Relaxed surfaces of NbC (Fm-3m)

Miller indices refer to the conventional cell with roughly a = 4.5 Å. A slab's termination, or an adsorbate's site, needn't be the most stable one. Unless it was free, the lattice is the bulk crystal's, which may come from another functional.

A (100) slab with H added as an adsorbate (C16HNb16), relaxed in HSE06+D4 with the first 16 atoms held:
33
Lattice="6.3381 0 0 0 6.3381 0 0 0 21.5026" pbc="T T F"
C 1.585 1.585 6.114
C 4.754 1.585 6.114
C 1.585 4.754 6.114
C 4.754 4.754 6.114
Nb 0 0 6.283
Nb 3.169 0 6.283
Nb 0 3.169 6.283
Nb 3.169 3.169 6.283
C 0 0 8.323
C 3.169 0 8.323
C 0 3.169 8.323
C 3.169 3.169 8.323
Nb 1.585 1.585 8.452
Nb 4.754 1.585 8.452
Nb 1.585 4.754 8.452
Nb 4.754 4.754 8.452
Nb 0.06 0.06 10.541
Nb 3.109 0.06 10.541
Nb 0.06 3.109 10.541
Nb 3.109 3.109 10.541
C 1.585 1.585 10.625
C 4.754 4.754 10.635
C 4.754 1.585 10.653
C 1.585 4.754 10.653
Nb 4.754 4.754 12.627
Nb 4.754 1.585 12.672
Nb 1.585 4.754 12.672
Nb 1.585 1.585 12.839
C 3.176 3.176 12.807
C 6.331 3.176 12.807
C 3.176 6.331 12.807
C 6.331 6.331 12.807
H 1.585 1.585 14.654

A (100) slab with H added as an adsorbate (C16HNb16), relaxed in HSE06+D4 with the first 16 atoms held:
33
Lattice="6.3381 0 0 0 6.3381 0 0 0 21.5026" pbc="T T F"
C 1.585 1.585 6.114
C 4.754 1.585 6.114
C 1.585 4.754 6.114
C 4.754 4.754 6.114
Nb 0 0 6.283
Nb 3.169 0 6.283
Nb 0 3.169 6.283
Nb 3.169 3.169 6.283
C 0 0 8.323
C 3.169 0 8.323
C 0 3.169 8.323
C 3.169 3.169 8.323
Nb 1.585 1.585 8.452
Nb 4.754 1.585 8.452
Nb 1.585 4.754 8.452
Nb 4.754 4.754 8.452
Nb 0 0 10.48
Nb 3.169 0.001 10.518
Nb 0 3.169 10.518
Nb 3.169 3.17 10.53
C 1.584 1.585 10.629
C 4.754 1.585 10.629
C 1.585 4.754 10.629
C 4.753 4.754 10.629
Nb 1.617 1.618 12.641
Nb 4.721 1.618 12.641
Nb 1.618 4.721 12.641
Nb 4.72 4.721 12.641
C 3.169 0.002 12.811
C 0 3.169 12.81
C 3.169 3.168 12.87
C 0 0.001 13.047
H 0 6.318 14.163
